Relaxed surfaces of InGa3N4 (P63mc)

Miller indices refer to the conventional cell with roughly a = 6.5 Å, c = 5.3 Å. A slab's termination, or an adsorbate's site, needn't be the most stable one. Unless it was free, the lattice is the bulk crystal's, which may come from another functional.

A (10-10) slab (12 Ga, 4 In and 16 N atoms), relaxed in r2SCAN:
32
Lattice="5.3172 0 0 0 6.5461 0 0 0 23.7885" pbc="T T F"
N 0.725 0 7.237
N 0.491 3.273 7.263
In 2.545 3.273 7.273
Ga 2.512 0 7.576
Ga 0.035 1.587 8.045
Ga 0.035 4.959 8.045
N 3.397 1.561 8.167
N 3.397 4.985 8.167
N 0.721 1.53 9.947
N 0.721 5.016 9.947
Ga 2.659 1.619 10.035
Ga 2.659 4.927 10.035
N 3.382 0 10.833
Ga 0.021 0 10.886
In 0.027 3.273 10.918
N 3.173 3.273 10.96
N 0.515 0 12.828
In 2.685 0 12.87
Ga 2.679 3.273 12.903
N 0.723 3.273 12.956
Ga 0.001 1.654 13.754
N 3.379 1.743 13.841
N 3.379 4.803 13.841
Ga 0.001 4.892 13.754
N 0.739 1.712 15.621
N 0.739 4.834 15.621
Ga 2.694 1.686 15.744
Ga 2.694 4.86 15.744
Ga 5.171 3.273 16.212
N 3.15 0 16.525
In 5.203 0 16.515
N 3.383 3.273 16.551

A (10-10) slab (12 Ga, 4 In and 16 N atoms), relaxed in r2SCAN:
32
Lattice="5.3172 0 0 0 6.5461 0 0 0 23.9017" pbc="T T F"
N 0.737 1.746 7.209
N 0.737 4.8 7.209
Ga 2.516 1.664 7.507
Ga 2.516 4.883 7.507
Ga 0.045 3.273 8.045
N 3.412 3.273 8.002
In 0.022 0 8.051
N 3.2 0 8.194
N 0.499 3.273 10.074
In 2.661 3.273 10.103
N 0.71 0 10.152
Ga 2.646 0 10.164
Ga 0.019 1.6 10.997
Ga 0.019 4.946 10.997
N 3.381 1.538 11.066
N 3.381 5.008 11.066
N 0.722 1.538 12.836
N 0.722 5.008 12.836
Ga 2.677 1.6 12.905
Ga 2.677 4.946 12.905
Ga 5.305 0 13.738
N 3.369 0 13.75
In 0.003 3.273 13.798
N 3.157 3.273 13.827
N 0.541 0 15.707
In 2.68 0 15.851
N 0.754 3.273 15.9
Ga 2.703 3.273 15.857
Ga 5.174 1.664 16.395
Ga 5.174 4.883 16.395
N 3.396 1.746 16.693
N 3.396 4.8 16.693

A (11-20) slab (24 Ga, 8 In and 32 N atoms), relaxed in r2SCAN with the first 32 atoms held:
64
Lattice="5.3172 0 0 0 11.3382 0 0 0 25.8938" pbc="T T F"
N 3.366 1.776 10.443
Ga 5.317 1.849 10.443
N 0.492 3.779 10.443
In 2.66 3.779 10.443
In 0.002 7.559 10.443
N 3.151 7.559 10.443
Ga 2.658 9.489 10.443
N 0.708 9.562 10.443
N 0.708 0.888 11.982
Ga 2.658 0.925 12.044
N 3.366 10.45 11.982
Ga 5.317 10.414 12.044
Ga 5.317 4.745 12.115
Ga 2.658 6.594 12.115
N 3.366 4.781 12.178
N 0.708 6.557 12.178
In 0.002 1.89 13.716
N 3.151 1.89 13.716
Ga 2.658 3.82 13.716
N 0.708 3.893 13.716
N 3.366 7.446 13.716
Ga 5.317 7.518 13.716
N 0.492 9.448 13.716
In 2.66 9.448 13.716
Ga 5.317 4.745 15.317
N 3.366 4.781 15.255
N 0.708 6.557 15.255
Ga 2.658 6.594 15.317
Ga 2.658 0.925 15.388
Ga 5.317 10.414 15.388
N 0.708 0.888 15.451
N 3.366 10.45 15.451
N 3.16 1.861 7.215
In 5.227 1.978 7.225
N 0.735 3.871 7.166
N 3.394 7.467 7.166
In 2.569 9.361 7.225
N 0.501 9.477 7.215
Ga 2.532 3.614 7.415
Ga 5.19 7.724 7.415
Ga 0.008 4.737 8.705
N 3.378 4.792 8.667
N 0.719 6.547 8.667
Ga 2.667 6.601 8.705
Ga 2.66 0.909 8.829
Ga 0.002 10.429 8.829
N 0.709 0.89 8.879
N 3.368 10.448 8.879
N 3.384 1.767 17.008
Ga 0.022 1.872 17.04
N 0.521 3.76 16.971
N 3.18 7.578 16.971
Ga 2.68 9.466 17.04
N 0.726 9.571 17.008
In 2.681 3.764 17.057
In 0.023 7.574 17.057
Ga 2.541 0.678 18.354
Ga 5.228 4.903 18.422
Ga 2.57 6.435 18.422
Ga 5.2 10.66 18.354
N 0.738 0.957 18.58
N 3.396 10.381 18.58
N 3.426 4.832 18.725
N 0.767 6.506 18.725

A (21-30) slab (30 Ga, 10 In and 40 N atoms), relaxed in r2SCAN:
80
Lattice="5.3172 0 0 0 17.3194 0 0 0 24.3821" pbc="T T F"
N 0.747 3.126 7.145
N 0.736 11.778 7.234
Ga 2.536 2.937 7.457
Ga 2.535 11.545 7.515
In 5.25 1.294 7.625
N 3.398 9.902 7.603
N 3.183 1.194 7.65
Ga 5.2 10.227 7.794
N 0.738 6.059 8.177
Ga 0.039 4.336 8.445
N 3.404 4.367 8.417
In 2.567 14.829 8.367
N 0.5 14.863 8.352
Ga 2.527 6.054 8.481
Ga 0.034 13.023 8.536
N 3.389 12.897 8.594
Ga 2.672 9.269 9.271
N 0.723 9.387 9.307
Ga 2.675 0.578 9.414
N 0.726 0.552 9.46
In 0.011 7.401 9.58
N 3.176 7.407 9.677
Ga 0.021 16.086 9.743
N 3.387 16.134 9.8
N 0.714 12.289 10.303
N 0.502 3.687 10.379
In 2.674 3.677 10.413
Ga 2.665 12.337 10.39
N 3.376 10.539 10.635
Ga 0.015 10.533 10.744
N 3.382 1.727 10.834
Ga 0.018 1.814 10.789
N 0.711 6.784 11.539
Ga 2.656 6.791 11.512
Ga 2.664 15.504 11.516
N 0.72 15.573 11.505
Ga 0.021 4.977 11.804
In 0.025 13.597 11.827
N 3.168 13.603 11.827
N 3.38 5.026 11.886
N 0.722 1.159 12.496
Ga 2.679 1.209 12.578
N 0.51 9.902 12.555
In 2.683 9.908 12.555
N 3.37 16.721 12.843
N 3.379 7.932 12.877
Ga 0.005 8.001 12.866
Ga 5.314 16.714 12.87
N 0.723 4.458 13.548
Ga 2.677 4.372 13.593
Ga 2.673 12.972 13.638
N 0.717 12.966 13.747
In 0.016 2.509 13.969
N 3.161 2.498 14.003
Ga 0.006 11.168 13.992
N 3.373 11.215 14.079
N 0.729 7.371 14.582
Ga 2.68 7.419 14.639
N 0.518 16.098 14.705
In 2.669 16.103 14.802
N 3.384 5.633 14.922
Ga 0.016 5.608 14.968
N 3.382 14.118 15.075
Ga 0.014 14.236 15.111
Ga 2.693 10.482 15.846
N 0.731 10.608 15.788
Ga 5.185 0.131 15.901
Ga 2.698 1.85 15.938
N 0.745 1.818 15.965
N 3.159 8.642 16.03
In 5.225 8.676 16.015
N 3.396 0.127 16.206
Ga 2.542 13.278 16.588
N 0.524 4.992 16.732
In 2.592 4.892 16.757
N 0.739 13.602 16.779
Ga 5.195 3.249 16.925
Ga 5.193 11.96 16.867
N 3.394 11.727 17.148
N 3.406 3.059 17.238

A (30-31) slab (36 Ga, 12 In and 48 N atoms), relaxed in r2SCAN with the first 39 atoms held:
96
Lattice="6.5461 0 0 3.2731 16.9291 0 0 0 24.8592" pbc="T T F"
Ga 3.273 11.299 10.528
Ga 4.874 14.114 10.547
Ga 8.218 14.114 10.547
In 6.546 11.288 10.567
N 3.273 6.107 10.731
N 1.538 3.47 10.857
N 5.008 3.47 10.857
N 6.546 6.272 10.91
Ga 1.601 5.319 11.476
Ga 4.945 5.319 11.476
In 3.273 8.15 11.457
Ga 6.546 8.134 11.495
N 1.538 0.37 11.64
N 5.008 0.37 11.64
N 6.546 14.255 11.621
N 3.273 14.496 11.587
Ga 1.601 2.195 12.328
Ga 4.945 2.195 12.328
Ga 3.273 16.309 12.308
In 6.546 16.298 12.347
N 3.273 11.117 12.512
N 5.008 8.48 12.637
N 8.085 8.48 12.637
N 6.546 11.282 12.691
In 3.273 13.16 13.238
Ga 4.945 10.33 13.256
Ga 8.147 10.33 13.256
Ga 6.546 13.144 13.275
N 3.273 2.336 13.402
N 6.546 2.577 13.367
N 1.538 5.38 13.421
N 5.008 5.38 13.421
In 3.273 4.379 14.128
Ga 6.546 4.39 14.089
Ga 1.601 7.205 14.108
Ga 4.945 7.205 14.108
N 3.273 16.128 14.292
N 5.008 13.49 14.418
N 8.085 13.49 14.418
N 3.255 13.153 7.319
N 6.526 13.425 7.31
N 5.893 10.608 7.703
N 7.134 10.63 7.719
Ga 4.975 12.496 7.82
Ga 8.077 12.506 7.82
In 6.538 15.368 7.966
N 4.73 7.295 8.119
N 1.67 7.457 8.084
Ga 3.266 14.777 8.187
N 1.014 4.476 8.42
N 2.21 4.574 8.368
In 6.512 6.47 8.66
Ga 3.143 6.565 8.718
Ga 4.927 9.045 8.797
Ga 8.097 9.131 8.809
N 3.271 0.92 9.018
N 6.538 1.303 9.073
N 4.765 15.439 9.103
N 8.313 15.438 9.102
In 3.266 2.959 9.598
Ga 1.532 0.372 9.655
Ga 5.004 0.374 9.656
N 3.257 9.553 9.717
Ga 6.587 2.982 9.808
N 4.811 12.296 9.857
N 8.276 12.291 9.856
N 6.503 9.244 9.982
N 6.545 16.285 14.503
Ga 3.284 1.208 15.04
In 6.555 1.2 15.031
Ga 4.923 15.333 15.006
Ga 8.166 15.334 15.01
N 3.271 7.359 15.117
N 6.544 7.557 15.195
N 4.97 10.372 15.254
N 8.116 10.375 15.251
Ga 6.545 9.397 15.5
Ga 4.966 12.211 15.968
Ga 8.127 12.214 15.969
N 6.552 4.298 16.121
In 3.266 9.346 16.051
N 1.755 1.596 16.201
N 4.8 1.588 16.2
N 3.287 4.426 16.398
Ga 1.658 3.442 16.505
Ga 4.909 3.426 16.508
Ga 3.527 6.454 16.882
N 3.275 12.344 16.863
N 6.546 12.599 16.967
N 4.98 15.448 17.013
N 8.118 15.443 17.016
In 6.626 6.442 17.22
Ga 6.55 14.401 17.252
In 3.278 14.298 17.511
Ga 2.054 0.365 17.863
Ga 5.046 0.38 17.929

A (30-31) slab (36 Ga, 12 In and 48 N atoms), relaxed in r2SCAN with the first 39 atoms held:
96
Lattice="6.5461 0 0 3.2731 16.9291 0 0 0 24.8592" pbc="T T F"
Ga 3.273 11.299 10.528
Ga 4.874 14.114 10.547
Ga 8.218 14.114 10.547
In 6.546 11.288 10.567
N 3.273 6.107 10.731
N 1.538 3.47 10.857
N 5.008 3.47 10.857
N 6.546 6.272 10.91
Ga 1.601 5.319 11.476
Ga 4.945 5.319 11.476
In 3.273 8.15 11.457
Ga 6.546 8.134 11.495
N 1.538 0.37 11.64
N 5.008 0.37 11.64
N 6.546 14.255 11.621
N 3.273 14.496 11.587
Ga 1.601 2.195 12.328
Ga 4.945 2.195 12.328
Ga 3.273 16.309 12.308
In 6.546 16.298 12.347
N 3.273 11.117 12.512
N 5.008 8.48 12.637
N 8.085 8.48 12.637
N 6.546 11.282 12.691
In 3.273 13.16 13.238
Ga 4.945 10.33 13.256
Ga 8.147 10.33 13.256
Ga 6.546 13.144 13.275
N 3.273 2.336 13.402
N 6.546 2.577 13.367
N 1.538 5.38 13.421
N 5.008 5.38 13.421
In 3.273 4.379 14.128
Ga 6.546 4.39 14.089
Ga 1.601 7.205 14.108
Ga 4.945 7.205 14.108
N 3.273 16.128 14.292
N 5.008 13.49 14.418
N 8.085 13.49 14.418
N 3.255 13.154 7.322
N 6.525 13.429 7.313
N 5.893 10.609 7.707
N 7.135 10.631 7.723
Ga 4.975 12.497 7.82
Ga 8.076 12.507 7.821
In 6.538 15.373 7.968
N 4.726 7.294 8.123
N 1.666 7.462 8.082
Ga 3.266 14.779 8.188
N 1.009 4.481 8.433
N 2.213 4.58 8.38
In 6.511 6.465 8.65
Ga 3.135 6.557 8.708
Ga 4.925 9.042 8.797
Ga 8.095 9.131 8.81
N 3.271 0.92 9.019
N 6.538 1.304 9.072
N 4.764 15.44 9.105
N 8.313 15.439 9.105
In 3.265 2.965 9.591
Ga 1.531 0.375 9.653
Ga 5.005 0.377 9.655
N 3.255 9.554 9.72
Ga 6.591 2.991 9.796
N 4.811 12.296 9.86
N 8.276 12.292 9.859
N 6.501 9.246 9.986
N 6.546 16.283 14.505
Ga 3.282 1.208 15.039
In 6.551 1.199 15.027
Ga 4.923 15.333 15.004
Ga 8.167 15.334 15.008
N 3.273 7.36 15.125
N 6.545 7.559 15.197
N 4.973 10.377 15.256
N 8.114 10.379 15.253
Ga 6.545 9.398 15.501
In 3.268 9.351 16.025
Ga 4.966 12.218 15.97
Ga 8.126 12.22 15.97
N 6.551 4.298 16.126
N 1.752 1.59 16.199
N 4.8 1.587 16.201
N 3.282 4.419 16.396
Ga 1.655 3.435 16.507
Ga 4.905 3.427 16.509
Ga 3.414 6.446 16.91
N 3.274 12.349 16.865
N 6.546 12.605 16.97
N 8.118 15.447 17.016
N 4.978 15.45 17.014
In 6.59 6.44 17.209
Ga 6.55 14.407 17.255
In 3.276 14.302 17.516
Ga 1.972 0.371 17.873
Ga 4.967 0.382 17.924
